Relaxed crystal structures

ThSbAs (P4/nmm), relaxed in r2SCAN:
{"group": "P4/nmm", "origin": 2, "cell": {"a": 4.237, "c": 8.963}, "sites": [["Sb", "2a", 0.75, 0.25, 0], ["Th", "2c", 0.25, 0.25, 0.303], ["As", "2c", 0.25, 0.25, 0.6364]]}

AcNiSb (P63/mmc), relaxed in r2SCAN:
{"group": "P6_3/mmc", "cell": {"a": 4.462, "c": 8.951}, "sites": [["Ac", "2a", 0, 0, 0], ["Ni", "2c", "1/3", "2/3", 0.25], ["Sb", "2d", "1/3", "2/3", 0.75]]}

Th2SbAs (R-3m), relaxed in PBEsol:
{"group": "R-3m", "cell": {"a": 4.306, "c": 21.414}, "sites": [["As", "3a", 0, 0, 0], ["Sb", "3b", 0, 0, 0.5], ["Th", "6c", 0, 0, 0.2583]]}

ThSbAs (I4/mmm), relaxed in r2SCAN:
{"group": "I4/mmm", "cell": {"a": 4.229, "c": 18.033}, "sites": [["Sb", "4c", 0, 0.5, 0], ["Th", "4e", 0, 0, 0.152], ["As", "4e", 0, 0, 0.3171]]}

NiAs2 (Pnnm), relaxed in PBEsol:
{"group": "Pnnm", "cell": {"a": 4.715, "b": 5.747, "c": 3.532}, "sites": [["Ni", "2a", 0, 0, 0], ["As", "4g", 0.2065, 0.3679, 0]]}
